Relaxed surfaces of AcAsSr4Se4 (P21/m)

Miller indices refer to the conventional cell with roughly a = 9.9 Å, b = 6.3 Å, c = 9.9 Å, beta = 90.0°. A slab's termination, or an adsorbate's site, needn't be the most stable one. Unless it was free, the lattice is the bulk crystal's, which may come from another functional.

A (010) slab (4 Ac, 4 As, 16 Se and 16 Sr atoms), relaxed in r2SCAN+rVV10:
40
Lattice="9.9368 0 0 0.0101 9.9449 0 0 0 25.2301" pbc="T T F"
Se 3.499 0.523 7.881
Se 7.456 2.513 7.88
Se 1.504 4.45 7.883
Se 5.446 6.458 7.915
As 9.462 8.484 7.925
Ac 0.48 1.441 7.987
Sr 4.491 3.502 8.001
Sr 8.45 5.527 7.958
Sr 2.474 7.452 7.96
Sr 6.485 9.417 7.959
Sr 3.478 0.508 11.027
As 0.492 1.479 11.024
Sr 7.452 2.487 11.027
Sr 1.501 4.445 11.024
Sr 5.458 6.446 11.031
Ac 9.452 8.456 11.03
Se 4.49 3.481 11.062
Se 8.438 5.458 11.059
Se 2.508 7.432 11.061
Se 6.435 9.433 11.059
Se 3.512 0.512 14.171
Ac 0.495 1.489 14.2
Se 7.439 2.513 14.169
Sr 4.489 3.499 14.199
Se 1.509 4.487 14.171
Sr 8.446 5.5 14.206
Se 5.457 6.464 14.168
Sr 2.495 7.458 14.203
As 9.455 8.466 14.206
Sr 6.469 9.437 14.203
Sr 5.455 6.442 17.229
Ac 9.467 8.504 17.243
Sr 3.462 0.528 17.271
As 0.484 1.461 17.305
Sr 7.473 2.492 17.27
Se 4.501 3.487 17.315
Sr 1.497 4.417 17.272
Se 8.443 5.495 17.347
Se 6.447 9.421 17.349
Se 2.491 7.432 17.35

A (103) slab (8 Ac, 8 As, 32 Se and 32 Sr atoms), relaxed in r2SCAN+rVV10:
80
Lattice="6.2867 0 0 0 31.4555 0 0 0 25.2755" pbc="T T F"
Se 4.715 1.572 7.94
Se 1.572 4.709 7.945
As 1.572 11.01 7.915
As 4.715 14.114 7.895
Se 1.572 17.299 7.898
Se 4.715 20.433 7.868
Se 1.572 23.635 7.873
Se 4.715 26.776 7.892
Se 1.572 29.908 7.931
Sr 1.572 1.58 8.016
Sr 4.715 4.693 8.037
Se 4.715 7.824 7.967
Sr 1.572 7.86 8.045
Ac 4.715 11.012 7.973
Ac 1.572 14.118 7.957
Sr 4.715 17.256 7.977
Sr 1.572 20.443 7.981
Sr 4.715 23.634 7.985
Sr 1.572 26.79 7.988
Sr 4.715 29.899 8.009
Sr 1.572 10.984 11.043
Sr 4.715 14.157 11.027
Sr 1.572 17.338 11.048
Ac 4.715 20.47 11.024
Ac 1.572 23.579 11.038
Sr 4.715 26.714 11.031
Se 1.572 1.597 11.072
Sr 4.715 1.586 11.076
Sr 1.572 4.735 11.057
Se 4.715 4.728 11.093
Sr 4.715 7.832 11.09
Se 1.572 7.853 11.13
Se 4.715 10.977 11.077
Se 1.572 14.164 11.052
Se 4.715 17.29 11.076
As 1.572 20.467 11.06
As 4.715 23.582 11.067
Se 1.572 26.756 11.066
Sr 1.572 29.889 11.069
Se 4.715 29.87 11.065
Se 4.715 14.167 14.145
As 4.715 1.552 14.216
Se 1.572 4.73 14.199
Sr 4.715 4.682 14.228
Sr 1.572 7.863 14.248
Se 4.715 7.856 14.224
Se 1.572 11.043 14.198
Sr 4.715 11.036 14.233
Sr 1.572 14.188 14.186
Se 1.572 17.292 14.182
Sr 4.715 17.285 14.219
Sr 1.572 20.434 14.2
Se 4.715 20.423 14.203
Se 1.572 23.606 14.211
Sr 4.715 23.586 14.207
Se 4.715 26.719 14.21
Sr 1.572 26.762 14.245
As 1.572 29.894 14.209
Ac 4.715 29.896 14.238
Ac 1.572 1.55 14.251
Sr 4.715 14.16 17.231
Sr 1.572 17.327 17.238
Sr 4.715 1.577 17.295
Sr 1.572 4.764 17.299
Ac 4.715 7.902 17.318
Ac 1.572 11.008 17.302
Se 1.572 14.196 17.308
Se 4.715 17.31 17.331
Se 1.572 20.448 17.335
Sr 4.715 20.44 17.26
Sr 1.572 23.577 17.267
Se 4.715 23.568 17.344
Sr 4.715 26.685 17.288
Sr 1.572 29.842 17.291
Se 1.572 1.587 17.408
Se 4.715 4.721 17.377
As 1.572 7.905 17.38
As 4.715 11.01 17.36
Se 1.572 26.699 17.383
Se 4.715 29.84 17.402

A (30-1) slab (8 Ac, 8 As, 32 Se and 32 Sr atoms), relaxed in r2SCAN+rVV10:
80
Lattice="6.2867 0 0 0 31.4159 0 0 0 25.2996" pbc="T T F"
Se 4.715 0.012 7.903
Se 1.572 3.162 7.911
Se 4.715 6.287 7.943
As 4.715 12.553 7.889
Se 4.715 18.816 7.918
As 1.572 21.989 7.924
Se 4.715 25.158 7.9
Se 1.572 28.274 7.903
Sr 1.572 0.011 8.023
Sr 4.715 3.174 7.996
Sr 1.572 6.272 8.045
Se 1.572 9.407 7.981
Sr 4.715 9.439 8.022
Ac 1.572 12.552 7.975
Se 1.572 15.702 7.966
Sr 4.715 15.665 8.029
Sr 1.572 18.848 8.012
Ac 4.715 21.985 7.96
Sr 1.572 25.143 7.993
Sr 4.715 28.273 7.984
Se 1.572 12.566 11.048
Sr 4.715 12.578 11.01
Ac 1.572 21.992 11.019
As 4.715 21.983 11.014
Sr 1.572 28.292 11.036
As 1.572 0.006 11.104
Ac 4.715 0.003 11.085
Sr 1.572 3.14 11.051
Se 4.715 3.168 11.075
Se 1.572 6.271 11.103
Sr 4.715 6.28 11.056
Sr 1.572 9.397 11.132
Se 4.715 9.411 11.107
Sr 1.572 15.716 11.091
Se 4.715 15.724 11.111
Se 1.572 18.823 11.125
Sr 4.715 18.846 11.068
Sr 4.715 25.126 11.06
Se 1.572 25.162 11.103
Se 4.715 28.252 11.06
Se 1.572 3.164 14.24
Sr 1.572 6.29 14.24
Se 4.715 6.254 14.197
Sr 1.572 12.57 14.231
Se 4.715 12.593 14.174
Se 1.572 15.692 14.188
Sr 4.715 15.7 14.209
Se 1.572 22.005 14.192
Sr 4.715 22.019 14.168
Sr 1.572 25.136 14.244
Se 4.715 25.145 14.197
Se 1.572 28.248 14.224
Sr 4.715 28.276 14.249
Ac 1.572 31.413 14.214
As 4.715 31.41 14.195
Sr 4.715 3.124 14.264
As 1.572 9.433 14.286
Ac 4.715 9.424 14.281
Sr 1.572 18.838 14.289
Se 4.715 18.85 14.252
Sr 1.572 3.143 17.315
Sr 4.715 6.272 17.306
Ac 1.572 9.431 17.339
Sr 4.715 12.568 17.287
Se 4.715 15.714 17.334
Sr 1.572 15.751 17.271
Ac 4.715 18.864 17.325
Sr 1.572 21.977 17.278
Se 4.715 22.008 17.319
Sr 4.715 25.144 17.254
Sr 1.572 28.242 17.304
Sr 4.715 31.405 17.276
Se 4.715 3.142 17.396
Se 1.572 6.258 17.4
As 4.715 9.427 17.375
Se 1.572 12.6 17.382
As 1.572 18.863 17.411
Se 1.572 25.129 17.356
Se 4.715 28.254 17.388
Se 1.572 31.403 17.397

A (20-1) slab (6 Ac, 6 As, 24 Se and 24 Sr atoms), relaxed in r2SCAN+rVV10:
60
Lattice="6.2867 0 0 0 22.214 0 0 0 28.7623" pbc="T T F"
Se 4.715 6.165 7.851
Sr 1.572 6.284 7.982
As 1.572 9.239 8.441
Ac 4.715 9.189 8.456
Se 4.715 12.324 8.835
Sr 1.572 12.293 8.932
Se 1.572 15.368 9.258
Sr 4.715 15.353 9.336
Se 4.715 18.457 9.684
Sr 1.572 18.434 9.805
Se 1.572 21.538 10.127
Sr 4.715 21.54 10.214
Se 4.715 2.376 10.604
Sr 1.572 2.328 10.713
Sr 4.715 5.492 10.9
Se 1.572 5.473 10.968
Ac 1.572 8.672 11.494
As 4.715 8.656 11.471
Sr 4.715 11.772 11.945
Se 1.572 11.799 11.999
Sr 1.572 14.911 12.36
Se 4.715 14.869 12.375
Ac 4.715 17.998 12.837
As 1.572 17.997 12.854
Sr 1.572 21.098 13.244
Se 4.715 21.128 13.266
Se 1.572 1.989 13.72
Sr 4.715 2.006 13.67
Se 4.715 5.115 14.112
Sr 1.572 5.098 14.181
Sr 4.715 8.23 14.581
Se 1.572 8.213 14.65
Se 4.715 11.338 15.042
Sr 1.572 11.322 15.093
Se 1.572 14.414 15.496
Sr 4.715 14.444 15.519
Ac 1.572 17.544 15.926
As 4.715 17.545 15.908
Sr 4.715 20.63 16.402
Se 1.572 20.673 16.388
Se 4.715 1.528 16.763
Sr 1.572 1.556 16.817
As 1.572 4.671 17.291
Ac 4.715 4.656 17.268
Se 4.715 7.855 17.794
Sr 1.572 7.836 17.863
Sr 4.715 11 18.049
Se 1.572 10.952 18.159
Sr 1.572 14.002 18.549
Se 4.715 14.004 18.636
Sr 4.715 17.108 18.957
Se 1.572 17.084 19.078
Sr 1.572 20.188 19.427
Se 4.715 20.174 19.504
Sr 4.715 1.034 19.83
Se 1.572 1.003 19.928
Ac 1.572 4.139 20.306
As 4.715 4.088 20.321
Sr 4.715 7.043 20.78
Se 1.572 7.163 20.911
